Relaxed crystal structures

Pd5Bi2 (I-42d), relaxed in r2SCAN:
{"group": "I-42d", "cell": {"a": 5.849, "c": 16.054}, "sites": [["Pd", "16e", 0.399, 0.2156, 0.0388], ["Bi", "8d", 0.7974, 0.25, 0.125], ["Pd", "4a", 0, 0, 0]]}

La4MgBi2 (I-42d), relaxed in r2SCAN:
{"group": "I-42d", "cell": {"a": 9.835, "c": 10.096}, "sites": [["La", "16e", 0.0741, 0.1796, 0.3052], ["Bi", "8d", 0.3769, 0.25, 0.125], ["Mg", "4a", 0, 0, 0]]}
